Relaxed structures from a DFT study of atomic W adsorbed on W(110)

They can include metastable forms and reference structures, such as a clean host or a free molecule. Learned potentials proposed many of the starting structures, and made any amorphous part.

A slab (W65), relaxed in rev-vdW-DF2 with the first 32 atoms held:
65
Lattice="10.9878 0 0 -3.6626 10.3594 0 0 0 22.5" pbc="T T F"
W 0 0 6
W 2.747 0 6
W 5.494 0 6
W 8.241 0 6
W -0.916 2.59 6
W 1.831 2.59 6
W 4.578 2.59 6
W 7.325 2.59 6
W -1.831 5.18 6
W 0.916 5.18 6
W 3.663 5.18 6
W 6.41 5.18 6
W -2.747 7.769 6
W 0 7.769 6
W 2.747 7.769 6
W 5.494 7.769 6
W 0.916 1.295 8.243
W 3.663 1.295 8.243
W 6.41 1.295 8.243
W 9.156 1.295 8.243
W 0 3.885 8.243
W 2.747 3.885 8.243
W 5.494 3.885 8.243
W 8.241 3.885 8.243
W -0.916 6.475 8.243
W 1.831 6.475 8.243
W 4.578 6.475 8.243
W 7.325 6.475 8.243
W -1.831 9.064 8.243
W 0.916 9.064 8.243
W 3.663 9.064 8.243
W 6.41 9.064 8.243
W 5.502 0.005 10.492
W 8.262 0.03 10.455
W -0.915 2.59 10.497
W 1.84 2.579 10.493
W 4.578 2.59 10.492
W 7.317 2.601 10.493
W 0.895 5.149 10.455
W 3.655 5.174 10.492
W 6.394 5.191 10.499
W 9.143 5.184 10.493
W -2.747 7.769 10.492
W -0.002 7.761 10.492
W 2.747 7.769 10.47
W 5.497 7.778 10.492
W -0.899 10.348 10.498
W -3.649 10.355 10.493
W 9.157 1.294 12.634
W 0.001 3.884 12.634
W 0.922 1.29 12.658
W 3.67 1.273 12.668
W 6.391 1.319 12.663
W 2.766 3.86 12.663
W 5.487 3.906 12.668
W 8.236 3.888 12.658
W 1.805 6.436 12.654
W -0.945 6.484 12.663
W 7.303 6.474 12.668
W -1.808 9.065 12.668
W 3.69 9.103 12.654
W 6.44 9.055 12.663
W 4.54 6.502 12.77
W 0.955 9.037 12.77
W 2.748 7.769 14.489

A slab (W65), relaxed in rev-vdW-DF2 with the first 32 atoms held:
65
Lattice="10.9878 0 0 -3.6626 10.3594 0 0 0 22.5" pbc="T T F"
W 0 0 6
W 2.747 0 6
W 5.494 0 6
W 8.241 0 6
W -0.916 2.59 6
W 1.831 2.59 6
W 4.578 2.59 6
W 7.325 2.59 6
W -1.831 5.18 6
W 0.916 5.18 6
W 3.663 5.18 6
W 6.41 5.18 6
W -2.747 7.769 6
W 0 7.769 6
W 2.747 7.769 6
W 5.494 7.769 6
W 0.916 1.295 8.243
W 3.663 1.295 8.243
W 6.41 1.295 8.243
W 9.156 1.295 8.243
W 0 3.885 8.243
W 2.747 3.885 8.243
W 5.494 3.885 8.243
W 8.241 3.885 8.243
W -0.916 6.475 8.243
W 1.831 6.475 8.243
W 4.578 6.475 8.243
W 7.325 6.475 8.243
W -1.831 9.064 8.243
W 0.916 9.064 8.243
W 3.663 9.064 8.243
W 6.41 9.064 8.243
W 0.021 0.03 10.455
W 8.248 0.005 10.492
W 1.831 2.59 10.497
W 4.586 2.579 10.493
W 7.325 2.59 10.492
W 10.064 2.601 10.493
W 3.641 5.15 10.455
W 0.902 5.184 10.493
W 6.402 5.174 10.493
W 9.14 5.191 10.499
W -2.745 7.778 10.493
W 0 7.769 10.492
W 2.745 7.761 10.493
W 5.494 7.77 10.469
W 1.847 10.348 10.498
W -0.902 10.355 10.493
W 0.916 1.294 12.633
W 2.747 3.885 12.633
W 3.668 1.291 12.658
W 6.417 1.274 12.667
W 9.138 1.319 12.663
W -0.005 3.889 12.658
W 5.513 3.861 12.663
W 8.234 3.906 12.668
W 4.551 6.436 12.654
W -0.938 6.474 12.668
W 1.802 6.484 12.663
W -1.802 9.055 12.663
W 0.938 9.065 12.668
W 6.436 9.102 12.655
W 7.287 6.502 12.77
W 3.701 9.037 12.769
W 5.495 7.768 14.489
